Relaxed surfaces of HfAl (Cmcm)

Miller indices refer to the conventional cell with roughly a = 3.2 Å, b = 10.8 Å, c = 4.3 Å. A slab's termination, or an adsorbate's site, needn't be the most stable one. Unless it was free, the lattice is the bulk crystal's, which may come from another functional.

A (001) slab (4 Al and 4 Hf atoms), relaxed in r2SCAN:
8
Lattice="3.2497 0 0 -1.6249 5.4088 0 0 0 21.4085" pbc="T T F"
Al 1.626 0.591 7.381
Hf 1.624 3.585 7.682
Hf 0 1.749 9.564
Al 0 4.653 9.679
Al 1.625 0.755 11.73
Hf 1.625 3.66 11.845
Hf 0 1.824 13.727
Al -0.001 4.817 14.027

A (001) slab with F added as an adsorbate (12 Al, 1 F and 12 Hf atoms), relaxed in r2SCAN with the first 12 atoms held:
25
Lattice="-4.8746 5.4088 0 -4.8746 -5.4088 0 0 0 21.4085" pbc="T T F"
Al -8.124 0.591 6.131
Al -4.874 0.591 6.131
Al -1.624 0.591 6.131
Hf -6.5 -1.824 6.432
Hf -3.25 -1.824 6.432
Hf -4.875 3.585 6.432
Hf -4.875 -3.66 8.314
Hf -6.5 1.749 8.314
Hf -3.25 1.749 8.314
Al -8.124 -0.755 8.429
Al -4.875 -0.755 8.429
Al -1.625 -0.755 8.429
Al -4.875 0.735 10.473
Al -8.178 0.766 10.495
Al -1.571 0.766 10.495
Hf -6.492 -1.733 10.594
Hf -3.257 -1.733 10.593
Hf -4.875 3.623 10.568
Hf -6.488 1.797 12.461
Hf -3.262 1.797 12.46
Hf -4.875 -3.532 12.621
Al -8.104 -0.605 12.744
Al -1.645 -0.606 12.744
Al -4.874 -0.603 12.884
F -4.879 -2.078 14.093

A (001) slab with F added as an adsorbate (12 Al, 1 F and 12 Hf atoms), relaxed in r2SCAN with the first 12 atoms held:
25
Lattice="-4.8746 5.4088 0 -4.8746 -5.4088 0 0 0 21.4085" pbc="T T F"
Al -8.124 0.591 6.131
Al -4.874 0.591 6.131
Al -1.624 0.591 6.131
Hf -6.5 -1.824 6.432
Hf -3.25 -1.824 6.432
Hf -4.875 3.585 6.432
Hf -4.875 -3.66 8.314
Hf -6.5 1.749 8.314
Hf -3.25 1.749 8.314
Al -8.124 -0.755 8.429
Al -4.875 -0.755 8.429
Al -1.625 -0.755 8.429
Al -8.205 0.75 10.496
Al -4.795 0.75 10.496
Al -1.623 0.763 10.502
Hf -3.256 -1.799 10.558
Hf -6.499 -1.72 10.579
Hf -4.868 3.608 10.558
Hf -6.5 1.744 12.456
Hf -4.981 -3.652 12.639
Hf -3.142 1.756 12.638
Al -1.624 -0.739 12.686
Al -8.161 -0.597 12.742
Al -4.839 -0.596 12.743
F -6.499 -3.182 14.074
